Relaxed structures from a DFT study of Ti at the coincidence interface of Mo(110) with β-Si3N4(0001)

They can include metastable forms and reference structures, such as a clean host or a free molecule. Learned potentials proposed many of the starting structures, and made any amorphous part.

A periodic cell (Mo90N64Si48Ti), relaxed in r2SCAN with the first 43 atoms held:
203
Lattice="0 7.7175 0 -13.6428 0 0 -1.589 -1.1952 25.0863" pbc="T T T"
Mo -8.42 0.877 0.298
Mo -11.044 1.123 0.42
Mo -5.679 1.087 0.377
Mo -12.134 3.573 0.398
Mo -6.43 3.648 0.365
Mo -1.152 3.65 0.389
Mo -9.145 3.692 0.401
Mo -12.894 6.326 0.419
Mo -1.97 6.362 0.403
Mo -0.095 1.065 0.539
Mo -3.803 3.901 0.468
Mo -4.747 6.328 0.488
Mo -2.956 1.171 0.599
Mo -10.226 6.048 0.669
Mo -7.429 6.262 0.733
N -11.529 1.501 22.033
N -2.222 1.028 22.066
N -6.637 1.457 22.091
Si -14.833 2.458 22.116
N -9.056 4.964 22.099
N -4.761 5.199 22.065
N -13.46 5.405 22.12
Si -10.848 -0.092 22.189
Si -8.401 1.648 22.213
Si -4.013 3.615 22.18
N -2.261 3.849 22.215
Si -1.586 5.47 22.223
Si -7.99 6.339 22.232
N -9.079 0.025 22.329
N -4.514 -0.034 23.431
Si -12.052 2.371 23.426
N -13.751 2.521 23.428
Si -2.784 0.249 23.51
Si -5.623 1.343 23.496
Si -12.49 5.491 23.542
Si -5.175 6.053 23.508
N -11.491 -0.788 23.635
N -8.998 2.539 23.582
N -4.45 2.666 23.573
N -11.335 4.028 23.596
Si -9.538 4.213 23.588
N -6.906 6.341 23.62
N -2.11 6.243 23.74
Mo -10.155 2.353 2.571
Mo -7.413 2.396 2.594
Mo -1.974 2.44 2.65
Mo -0.172 4.97 2.594
Mo -11.984 7.511 2.634
Mo -6.502 -0.108 2.712
Mo -12.903 2.388 2.69
Mo -4.705 2.435 2.667
Mo -11.082 4.905 2.675
Mo -8.313 4.919 2.737
Mo -5.598 4.963 2.714
Mo -2.887 5.007 2.671
Mo -9.251 7.544 2.675
Mo -1.074 7.532 2.663
Mo -3.814 7.552 2.673
Mo -13.806 1.108 4.872
Mo -11.071 1.092 4.882
Mo -8.358 1.105 4.872
Mo -5.61 1.117 4.879
Mo -2.883 1.116 4.893
Mo -11.99 3.655 4.873
Mo -9.253 3.656 4.874
Mo -6.516 3.669 4.896
Mo -3.783 3.688 4.891
Mo -1.068 3.692 4.886
Mo -12.893 6.245 4.871
Mo -10.174 6.243 4.881
Mo -7.439 6.252 4.904
Mo -4.714 6.253 4.901
Mo -1.975 6.259 4.888
Mo -11.996 -0.182 7.097
Mo -9.249 -0.179 7.104
Mo -6.528 -0.175 7.122
Mo -3.785 -0.179 7.118
Mo -1.073 -0.173 7.114
Mo -12.898 2.39 7.095
Mo -10.168 2.386 7.09
Mo -7.427 2.4 7.099
Mo -4.699 2.395 7.112
Mo -1.979 2.395 7.114
Mo -13.802 4.957 7.107
Mo -11.079 4.954 7.094
Mo -8.348 4.958 7.099
Mo -5.601 4.977 7.12
Mo -2.88 4.974 7.112
Mo -11.076 1.119 9.303
Mo -8.349 1.096 9.309
Mo -5.625 1.068 9.292
Mo -11.959 3.65 9.339
Mo -9.236 3.663 9.306
Mo -6.532 3.695 9.301
Mo -3.796 3.682 9.336
Mo -1.066 3.679 9.328
Mo -10.17 6.22 9.306
Mo -7.424 6.24 9.337
Mo -12.896 6.253 9.3
Mo -13.838 1.145 9.366
Mo -2.896 1.089 9.381
Mo -4.72 6.262 9.351
Mo -1.982 6.269 9.353
Mo -12.038 -0.191 11.412
Mo -9.212 -0.204 11.411
Mo -4.751 2.459 11.385
Mo -2.863 4.967 11.435
Mo -7.431 2.404 11.494
Mo -11.039 4.946 11.471
Mo -8.372 4.871 11.532
Mo -13.632 4.963 11.456
Mo -1.077 -0.212 11.589
Mo -6.453 -0.11 11.608
Mo -3.769 -0.101 11.649
Mo -12.909 2.322 11.569
Mo -10.229 2.349 11.572
Mo -5.626 5.094 11.628
Mo -2.05 2.307 11.722
N -2.346 0.696 13.128
N -11.511 1.457 13.379
N -2.347 3.952 13.433
Si -10.934 -0.264 13.541
Si -4.069 3.538 13.48
Si -1.587 5.75 13.466
N -6.804 1.474 13.569
Si -8.584 1.57 13.554
Si -14.266 3.313 13.557
Si -7.921 6.42 13.553
N -9.185 -0.068 13.693
N -8.701 4.854 13.666
N -13.658 4.984 13.748
N -5.089 4.961 13.695
Ti -6.832 3.719 13.788
N -4.57 -0.035 14.749
Si -2.801 0.214 14.766
N -11.329 3.906 14.813
Si -5.664 1.321 14.895
Si -12.02 2.265 14.853
Si -9.591 4.117 14.943
N -13.765 2.483 14.986
N -8.809 2.539 15.015
N -4.638 2.752 14.984
Si -12.456 5.25 14.977
Si -5.272 6.095 14.958
N -2.097 6.359 14.985
N -11.452 6.679 15.008
N -6.998 6.349 15.059
N -2.301 1.048 16.26
N -11.564 1.439 16.333
Si -1.217 2.435 16.33
N -2.278 3.849 16.302
Si -10.865 -0.173 16.412
N -9.106 0.027 16.414
N -6.61 1.414 16.385
Si -8.362 1.621 16.439
Si -4.043 3.647 16.384
N -9.111 4.933 16.413
N -4.783 5.25 16.403
N -13.436 5.307 16.426
Si -1.561 5.465 16.382
Si -8.049 6.338 16.449
Si -2.798 0.199 17.737
N -4.559 0.003 17.753
Si -5.603 1.419 17.811
Si -12.108 2.282 17.766
N -13.878 2.403 17.779
N -4.541 2.823 17.828
N -11.39 3.894 17.793
Si -9.627 4.082 17.842
Si -12.438 5.314 17.847
Si -5.282 6.113 17.828
N -2.051 6.32 17.817
N -8.851 2.494 17.857
N -7.048 6.297 17.873
N -11.376 6.725 17.857
N -2.281 1.024 19.194
N -11.597 1.451 19.21
N -6.599 1.461 19.246
Si -1.225 2.44 19.219
N -2.268 3.863 19.244
Si -10.845 -0.143 19.29
N -9.085 0.032 19.322
Si -8.362 1.64 19.302
Si -4.025 3.665 19.27
N -9.107 4.921 19.272
N -13.432 5.35 19.278
N -4.796 5.253 19.25
Si -1.561 5.477 19.28
Si -8.041 6.327 19.317
Si -2.796 0.19 20.648
Si -12.102 2.323 20.629
N -13.866 2.447 20.64
N -11.362 -0.959 20.74
N -4.559 0.002 20.677
Si -5.604 1.425 20.678
N -8.864 2.488 20.731
N -4.517 2.806 20.698
N -11.385 3.934 20.713
Si -9.611 4.09 20.716
Si -12.43 5.355 20.708
Si -5.279 6.106 20.685
N -7.036 6.316 20.74
N -2.073 6.304 20.729

A periodic cell (Mo89N64Si48Ti), relaxed in r2SCAN with the first 43 atoms held:
202
Lattice="0 7.7175 0 -13.6428 0 0 -1.589 -1.1952 25.0863" pbc="T T T"
Mo -8.42 0.877 0.298
Mo -11.044 1.123 0.42
Mo -5.679 1.087 0.377
Mo -12.134 3.573 0.398
Mo -6.43 3.648 0.365
Mo -1.152 3.65 0.389
Mo -9.145 3.692 0.401
Mo -12.894 6.326 0.419
Mo -1.97 6.362 0.403
Mo -0.095 1.065 0.539
Mo -3.803 3.901 0.468
Mo -4.747 6.328 0.488
Mo -2.956 1.171 0.599
Mo -10.226 6.048 0.669
Mo -7.429 6.262 0.733
N -11.529 1.501 22.033
N -2.222 1.028 22.066
N -6.637 1.457 22.091
Si -14.833 2.458 22.116
N -9.056 4.964 22.099
N -4.761 5.199 22.065
N -13.46 5.405 22.12
Si -10.848 -0.092 22.189
Si -8.401 1.648 22.213
Si -4.013 3.615 22.18
N -2.261 3.849 22.215
Si -1.586 5.47 22.223
Si -7.99 6.339 22.232
N -9.079 0.025 22.329
N -4.514 -0.034 23.431
Si -12.052 2.371 23.426
N -13.751 2.521 23.428
Si -2.784 0.249 23.51
Si -5.623 1.343 23.496
Si -12.49 5.491 23.542
Si -5.175 6.053 23.508
N -11.491 -0.788 23.635
N -8.998 2.539 23.582
N -4.45 2.666 23.573
N -11.335 4.028 23.596
Si -9.538 4.213 23.588
N -6.906 6.341 23.62
N -2.11 6.243 23.74
Mo -10.159 2.355 2.578
Mo -7.412 2.399 2.602
Mo -0.175 4.973 2.604
Mo -11.988 7.513 2.644
Mo -6.503 -0.109 2.72
Mo -12.908 2.391 2.697
Mo -4.706 2.437 2.676
Mo -1.977 2.443 2.659
Mo -11.084 4.907 2.682
Mo -8.316 4.923 2.744
Mo -5.598 4.964 2.725
Mo -2.887 5.01 2.678
Mo -9.251 7.546 2.683
Mo -1.076 7.536 2.672
Mo -3.813 7.553 2.682
Mo -13.815 1.114 4.893
Mo -11.079 1.099 4.895
Mo -8.36 1.106 4.885
Mo -5.611 1.119 4.892
Mo -2.887 1.116 4.912
Mo -11.998 3.662 4.893
Mo -9.259 3.66 4.888
Mo -6.52 3.673 4.91
Mo -3.784 3.689 4.915
Mo -1.073 3.698 4.905
Mo -12.898 6.248 4.887
Mo -10.179 6.247 4.898
Mo -7.437 6.253 4.921
Mo -4.711 6.254 4.919
Mo -1.978 6.259 4.913
Mo -12.003 -0.181 7.121
Mo -9.26 -0.174 7.109
Mo -6.521 -0.176 7.144
Mo -3.785 -0.171 7.144
Mo -1.077 -0.176 7.135
Mo -12.908 2.397 7.126
Mo -10.172 2.389 7.104
Mo -7.425 2.402 7.117
Mo -4.703 2.404 7.127
Mo -1.992 2.402 7.147
Mo -11.089 4.956 7.117
Mo -8.359 4.97 7.114
Mo -5.596 4.98 7.146
Mo -13.817 4.962 7.152
Mo -2.888 4.983 7.164
Mo -5.617 1.043 9.332
Mo -11.092 1.122 9.32
Mo -8.345 1.121 9.311
Mo -9.261 3.67 9.328
Mo -6.55 3.699 9.292
Mo -10.175 6.227 9.345
Mo -7.443 6.231 9.335
Mo -12.893 6.25 9.329
Mo -2.904 1.087 9.373
Mo -13.847 1.16 9.369
Mo -11.967 3.66 9.378
Mo -3.798 3.696 9.397
Mo -1.083 3.701 9.395
Mo -2.012 6.273 9.431
Mo -4.73 6.238 9.454
Mo -9.187 -0.148 11.403
Mo -4.782 2.441 11.365
Mo -1.056 -0.18 11.549
Mo -12.035 -0.134 11.47
Mo -7.419 2.419 11.482
Mo -13.6 4.977 11.509
Mo -6.552 -0.097 11.623
Mo -10.207 2.329 11.585
Mo -12.905 2.363 11.586
Mo -8.346 4.835 11.551
Mo -10.988 5.043 11.582
Mo -5.696 5.056 11.648
Mo -2.113 2.264 11.728
Mo -2.869 4.966 11.666
Ti -3.798 -0.113 11.94
N -2.34 0.678 13.161
N -11.561 1.406 13.343
N -6.794 1.331 13.442
N -2.353 3.627 13.372
Si -4.099 3.507 13.494
N -9.131 4.978 13.522
N -4.634 5.196 13.477
Si -1.369 6.086 13.464
Si -10.901 -0.308 13.571
Si -8.534 1.593 13.576
Si -14.298 3.341 13.591
Si -8.01 6.329 13.57
N -9.171 -0.047 13.662
N -13.671 4.998 13.791
N -4.584 0.019 14.671
Si -2.817 0.262 14.811
Si -5.701 1.402 14.821
N -11.363 3.848 14.839
Si -5.238 6.097 14.845
Si -12.042 2.219 14.853
Si -9.613 4.071 14.901
N -13.779 2.46 14.982
N -8.917 2.472 15.012
N -4.621 2.776 14.972
Si -12.442 5.211 15.011
N -6.998 6.26 14.982
N -2.031 6.437 15.005
N -11.452 6.651 15.024
N -2.323 1.088 16.292
N -11.585 1.395 16.337
N -6.624 1.421 16.337
Si -1.222 2.458 16.334
N -2.273 3.879 16.286
N -4.764 5.285 16.332
Si -10.854 -0.203 16.423
N -9.094 -0.016 16.397
Si -8.382 1.601 16.413
Si -4.042 3.672 16.352
N -9.111 4.895 16.373
N -13.43 5.293 16.448
Si -1.548 5.486 16.381
Si -8.033 6.287 16.404
N -4.563 0.016 17.728
Si -2.805 0.212 17.748
Si -5.613 1.434 17.766
Si -12.108 2.265 17.762
N -13.88 2.408 17.782
N -8.86 2.468 17.845
N -4.551 2.846 17.8
N -11.386 3.875 17.796
Si -9.62 4.062 17.816
Si -5.278 6.119 17.778
N -7.043 6.277 17.84
N -2.047 6.335 17.821
Si -12.431 5.295 17.861
N -11.365 6.702 17.871
N -2.287 1.032 19.204
N -11.601 1.438 19.211
N -6.596 1.462 19.224
Si -1.227 2.445 19.22
N -2.271 3.867 19.239
N -4.791 5.265 19.221
Si -10.839 -0.153 19.292
N -9.079 0.022 19.319
Si -8.36 1.631 19.29
Si -4.031 3.672 19.25
N -9.098 4.907 19.252
N -13.431 5.344 19.287
Si -1.561 5.481 19.278
Si -8.034 6.315 19.293
Si -2.799 0.191 20.649
Si -12.101 2.32 20.624
N -13.866 2.448 20.642
N -11.358 -0.964 20.747
N -4.561 0.003 20.675
Si -5.606 1.428 20.662
N -8.86 2.482 20.727
N -4.522 2.814 20.69
N -11.381 3.931 20.714
Si -9.603 4.087 20.704
Si -12.427 5.351 20.71
Si -5.278 6.104 20.668
N -7.036 6.309 20.73
N -2.073 6.305 20.732

A periodic cell (Mo89N64Si48Ti), relaxed in r2SCAN with the first 43 atoms held:
202
Lattice="0 7.7175 0 -13.6428 0 0 -1.589 -1.1952 25.0863" pbc="T T T"
Mo -8.42 0.877 0.298
Mo -11.044 1.123 0.42
Mo -5.679 1.087 0.377
Mo -12.134 3.573 0.398
Mo -6.43 3.648 0.365
Mo -1.152 3.65 0.389
Mo -9.145 3.692 0.401
Mo -12.894 6.326 0.419
Mo -1.97 6.362 0.403
Mo -0.095 1.065 0.539
Mo -3.803 3.901 0.468
Mo -4.747 6.328 0.488
Mo -2.956 1.171 0.599
Mo -10.226 6.048 0.669
Mo -7.429 6.262 0.733
N -11.529 1.501 22.033
N -2.222 1.028 22.066
N -6.637 1.457 22.091
Si -14.833 2.458 22.116
N -9.056 4.964 22.099
N -4.761 5.199 22.065
N -13.46 5.405 22.12
Si -10.848 -0.092 22.189
Si -8.401 1.648 22.213
Si -4.013 3.615 22.18
N -2.261 3.849 22.215
Si -1.586 5.47 22.223
Si -7.99 6.339 22.232
N -9.079 0.025 22.329
N -4.514 -0.034 23.431
Si -12.052 2.371 23.426
N -13.751 2.521 23.428
Si -2.784 0.249 23.51
Si -5.623 1.343 23.496
Si -12.49 5.491 23.542
Si -5.175 6.053 23.508
N -11.491 -0.788 23.635
N -8.998 2.539 23.582
N -4.45 2.666 23.573
N -11.335 4.028 23.596
Si -9.538 4.213 23.588
N -6.906 6.341 23.62
N -2.11 6.243 23.74
Mo -10.158 2.357 2.578
Mo -7.412 2.401 2.603
Mo -0.174 4.976 2.603
Mo -11.987 7.516 2.644
Mo -6.504 -0.106 2.718
Mo -12.907 2.393 2.698
Mo -4.706 2.439 2.675
Mo -1.976 2.446 2.659
Mo -11.084 4.91 2.683
Mo -8.316 4.925 2.745
Mo -5.597 4.967 2.725
Mo -2.886 5.011 2.676
Mo -9.252 7.548 2.683
Mo -1.075 7.538 2.671
Mo -3.812 7.555 2.68
Mo -13.812 1.117 4.891
Mo -11.08 1.102 4.897
Mo -8.361 1.109 4.884
Mo -5.609 1.12 4.892
Mo -2.886 1.12 4.912
Mo -11.999 3.667 4.894
Mo -9.259 3.663 4.888
Mo -6.52 3.674 4.911
Mo -3.784 3.693 4.911
Mo -1.074 3.7 4.909
Mo -12.898 6.252 4.889
Mo -10.179 6.251 4.898
Mo -7.439 6.256 4.918
Mo -4.712 6.255 4.914
Mo -1.979 6.266 4.913
Mo -12.003 -0.175 7.119
Mo -9.258 -0.172 7.11
Mo -6.524 -0.172 7.139
Mo -3.783 -0.162 7.148
Mo -1.075 -0.167 7.137
Mo -12.911 2.404 7.131
Mo -10.172 2.393 7.104
Mo -7.427 2.407 7.115
Mo -4.698 2.408 7.127
Mo -1.987 2.413 7.141
Mo -11.089 4.962 7.12
Mo -8.36 4.971 7.113
Mo -5.597 4.982 7.141
Mo -13.818 4.97 7.153
Mo -2.89 4.991 7.159
Mo -11.092 1.129 9.319
Mo -8.343 1.121 9.315
Mo -5.632 1.053 9.316
Mo -9.261 3.675 9.329
Mo -6.546 3.703 9.293
Mo -10.174 6.232 9.346
Mo -7.44 6.235 9.343
Mo -12.89 6.26 9.331
Mo -2.918 1.089 9.378
Mo -13.853 1.169 9.377
Mo -11.97 3.67 9.375
Mo -3.796 3.693 9.399
Mo -1.088 3.707 9.403
Mo -4.743 6.244 9.42
Mo -2.012 6.272 9.429
Mo -9.199 -0.144 11.398
Mo -4.815 2.417 11.38
Mo -12.025 -0.121 11.477
Mo -7.426 2.421 11.482
Mo -8.334 4.844 11.548
Mo -13.606 5.008 11.492
Mo -1.039 -0.181 11.557
Mo -6.498 -0.1 11.62
Mo -10.205 2.35 11.583
Mo -12.886 2.368 11.578
Mo -10.983 5.046 11.592
Mo -5.678 5.051 11.649
Mo -2.908 5.03 11.653
Mo -3.805 -0.102 11.759
Ti -2.157 2.281 11.815
N -2.387 0.676 13.136
N -2.314 3.631 13.344
N -6.775 1.331 13.439
N -11.543 1.411 13.352
Si -4.065 3.499 13.501
N -9.138 4.985 13.517
N -4.643 5.161 13.5
Si -1.35 6.098 13.476
Si -10.89 -0.3 13.577
Si -8.516 1.594 13.576
Si -14.254 3.352 13.577
Si -8.006 6.329 13.569
N -9.158 -0.041 13.656
N -13.648 5.016 13.785
N -4.601 0 14.713
Si -2.844 0.246 14.799
Si -5.692 1.392 14.83
N -11.356 3.851 14.843
Si -12.033 2.222 14.857
Si -9.607 4.073 14.899
Si -5.241 6.078 14.855
N -13.768 2.47 14.982
N -8.906 2.475 15.009
N -4.595 2.754 14.974
Si -12.431 5.217 15.014
N -7.002 6.25 14.983
N -2.037 6.429 15.004
N -11.441 6.656 15.027
N -2.32 1.078 16.277
N -11.578 1.398 16.34
N -6.621 1.424 16.34
Si -1.22 2.452 16.326
N -2.269 3.874 16.285
N -4.768 5.268 16.341
Si -10.848 -0.199 16.427
N -9.089 -0.013 16.398
Si -8.378 1.605 16.414
Si -4.036 3.661 16.356
N -9.11 4.896 16.374
N -13.427 5.298 16.446
Si -1.548 5.481 16.38
Si -8.032 6.287 16.405
N -4.561 0.01 17.734
Si -2.803 0.209 17.741
Si -5.61 1.428 17.769
Si -12.109 2.266 17.763
N -13.88 2.404 17.779
N -8.859 2.47 17.846
N -4.546 2.837 17.805
N -11.386 3.877 17.798
Si -9.62 4.062 17.816
Si -5.276 6.113 17.781
N -7.042 6.277 17.841
N -2.046 6.331 17.819
Si -12.43 5.297 17.862
N -11.363 6.703 17.872
N -2.285 1.029 19.2
N -11.6 1.439 19.213
N -6.595 1.46 19.226
Si -1.226 2.443 19.217
N -2.27 3.865 19.24
N -4.792 5.261 19.225
Si -10.838 -0.152 19.294
N -9.079 0.022 19.32
Si -8.359 1.632 19.29
Si -4.03 3.668 19.252
N -9.098 4.907 19.253
N -13.431 5.344 19.287
Si -1.562 5.479 19.278
Si -8.033 6.315 19.293
Si -2.799 0.19 20.646
Si -12.101 2.321 20.624
N -13.866 2.448 20.642
N -11.357 -0.964 20.748
N -4.56 0.002 20.676
Si -5.606 1.426 20.663
N -8.86 2.482 20.727
N -4.521 2.812 20.692
N -11.381 3.931 20.715
Si -9.603 4.087 20.704
Si -12.427 5.351 20.709
Si -5.278 6.104 20.669
N -7.036 6.309 20.731
N -2.073 6.305 20.732

A periodic cell (Mo90N64Si48Ti), relaxed in r2SCAN with the first 43 atoms held:
203
Lattice="0 7.7175 0 -13.6428 0 0 -1.589 -1.1952 25.0863" pbc="T T T"
Mo -8.42 0.877 0.298
Mo -11.044 1.123 0.42
Mo -5.679 1.087 0.377
Mo -12.134 3.573 0.398
Mo -6.43 3.648 0.365
Mo -1.152 3.65 0.389
Mo -9.145 3.692 0.401
Mo -12.894 6.326 0.419
Mo -1.97 6.362 0.403
Mo -0.095 1.065 0.539
Mo -3.803 3.901 0.468
Mo -4.747 6.328 0.488
Mo -2.956 1.171 0.599
Mo -10.226 6.048 0.669
Mo -7.429 6.262 0.733
N -11.529 1.501 22.033
N -2.222 1.028 22.066
N -6.637 1.457 22.091
Si -14.833 2.458 22.116
N -9.056 4.964 22.099
N -4.761 5.199 22.065
N -13.46 5.405 22.12
Si -10.848 -0.092 22.189
Si -8.401 1.648 22.213
Si -4.013 3.615 22.18
N -2.261 3.849 22.215
Si -1.586 5.47 22.223
Si -7.99 6.339 22.232
N -9.079 0.025 22.329
N -4.514 -0.034 23.431
Si -12.052 2.371 23.426
N -13.751 2.521 23.428
Si -2.784 0.249 23.51
Si -5.623 1.343 23.496
Si -12.49 5.491 23.542
Si -5.175 6.053 23.508
N -11.491 -0.788 23.635
N -8.998 2.539 23.582
N -4.45 2.666 23.573
N -11.335 4.028 23.596
Si -9.538 4.213 23.588
N -6.906 6.341 23.62
N -2.11 6.243 23.74
Mo -10.151 2.346 2.57
Mo -7.408 2.391 2.597
Mo -0.17 4.966 2.596
Mo -11.982 7.508 2.634
Mo -6.497 -0.114 2.715
Mo -12.903 2.383 2.692
Mo -4.701 2.432 2.671
Mo -1.972 2.438 2.652
Mo -11.079 4.898 2.675
Mo -8.308 4.913 2.738
Mo -5.594 4.961 2.718
Mo -2.882 5.004 2.672
Mo -9.247 7.535 2.678
Mo -3.81 7.549 2.675
Mo -1.071 7.528 2.666
Mo -13.803 1.098 4.877
Mo -11.065 1.083 4.88
Mo -8.346 1.097 4.873
Mo -5.605 1.107 4.882
Mo -2.881 1.104 4.9
Mo -11.985 3.645 4.875
Mo -9.248 3.649 4.874
Mo -6.509 3.662 4.901
Mo -3.779 3.677 4.898
Mo -1.07 3.681 4.893
Mo -12.887 6.234 4.873
Mo -10.165 6.236 4.88
Mo -7.428 6.242 4.907
Mo -4.704 6.241 4.905
Mo -1.974 6.248 4.894
Mo -11.984 -0.205 7.093
Mo -9.239 -0.198 7.095
Mo -6.508 -0.193 7.132
Mo -3.784 -0.187 7.129
Mo -1.069 -0.191 7.11
Mo -12.892 2.375 7.096
Mo -10.152 2.366 7.09
Mo -7.418 2.387 7.105
Mo -4.688 2.39 7.114
Mo -1.978 2.386 7.122
Mo -13.803 4.939 7.112
Mo -11.07 4.932 7.104
Mo -8.339 4.946 7.095
Mo -5.593 4.961 7.131
Mo -2.881 4.969 7.145
Mo -5.626 1.045 9.302
Mo -13.823 1.121 9.327
Mo -11.062 1.108 9.273
Mo -8.315 1.092 9.313
Mo -11.952 3.642 9.325
Mo -9.236 3.649 9.325
Mo -6.526 3.684 9.288
Mo -12.902 6.204 9.273
Mo -10.136 6.193 9.304
Mo -7.417 6.223 9.344
Mo -2.898 1.066 9.355
Mo -1.065 3.649 9.374
Mo -3.781 3.676 9.372
Mo -4.713 6.234 9.444
Mo -1.992 6.228 9.368
Mo -12.008 -0.314 11.325
Mo -9.231 -0.16 11.394
Mo -4.736 2.413 11.362
Mo -1.08 -0.253 11.502
Mo -10.175 2.325 11.522
Mo -7.391 2.407 11.487
Mo -13.591 4.897 11.458
Mo -10.979 4.956 11.545
Mo -6.478 -0.089 11.631
Mo -12.855 2.289 11.598
Mo -8.311 4.842 11.55
Mo -5.664 5.024 11.646
Mo -3.815 -0.041 11.7
Mo -2.064 2.298 11.714
Mo -2.859 4.982 11.657
N -2.217 0.742 13.229
N -2.359 3.66 13.377
Si -10.98 -0.174 13.507
Ti -13.68 0.731 13.511
N -6.814 1.329 13.46
N -11.612 1.51 13.548
Si -4.11 3.505 13.496
N -9.128 4.996 13.517
N -4.679 5.17 13.504
Si -1.382 6.041 13.452
Si -8.548 1.614 13.57
Si -14.299 3.385 13.576
Si -8.043 6.372 13.566
N -9.217 -0.016 13.651
N -13.657 4.996 13.799
N -4.605 0.018 14.71
Si -2.859 0.253 14.818
Si -5.716 1.402 14.83
Si -5.267 6.098 14.849
N -11.345 3.971 14.916
Si -9.586 4.123 14.911
N -13.777 2.449 14.99
Si -11.96 2.369 14.991
N -8.938 2.504 15.011
N -4.618 2.764 14.978
Si -12.455 5.295 15.019
N -7.024 6.293 14.982
N -2.046 6.434 15.004
N -11.557 6.786 14.998
N -2.321 1.085 16.293
N -6.639 1.44 16.345
N -2.287 3.888 16.294
N -4.79 5.286 16.338
Si -10.872 -0.15 16.422
N -9.114 0.018 16.392
N -11.566 1.467 16.411
Si -8.395 1.633 16.413
Si -1.249 2.472 16.362
Si -4.064 3.677 16.354
N -9.11 4.933 16.39
Si -1.568 5.496 16.39
Si -8.042 6.327 16.409
N -13.447 5.319 16.454
N -4.572 0.025 17.734
Si -2.818 0.219 17.758
Si -5.624 1.443 17.771
Si -12.115 2.305 17.823
N -13.89 2.432 17.795
N -8.866 2.495 17.849
N -4.557 2.85 17.804
N -11.396 3.91 17.827
Si -9.625 4.089 17.826
Si -5.29 6.129 17.783
N -7.052 6.307 17.844
N -2.063 6.342 17.828
Si -12.443 5.326 17.869
N -11.382 6.736 17.862
N -2.291 1.039 19.209
N -11.606 1.453 19.239
N -6.603 1.472 19.227
Si -1.239 2.457 19.234
N -2.281 3.876 19.243
N -4.803 5.271 19.222
Si -10.843 -0.138 19.296
N -9.086 0.038 19.315
Si -8.365 1.648 19.29
Si -4.042 3.679 19.253
N -9.104 4.926 19.261
N -13.441 5.36 19.291
Si -1.571 5.489 19.285
Si -8.039 6.333 19.298
Si -12.105 2.332 20.645
N -13.87 2.458 20.645
N -11.36 -0.959 20.743
N -4.565 0.007 20.674
Si -2.805 0.194 20.654
Si -5.611 1.431 20.664
N -8.863 2.49 20.729
N -4.525 2.817 20.689
N -11.385 3.939 20.722
Si -9.607 4.094 20.709
Si -12.43 5.359 20.713
Si -5.282 6.108 20.673
N -7.039 6.318 20.731
N -2.08 6.309 20.735
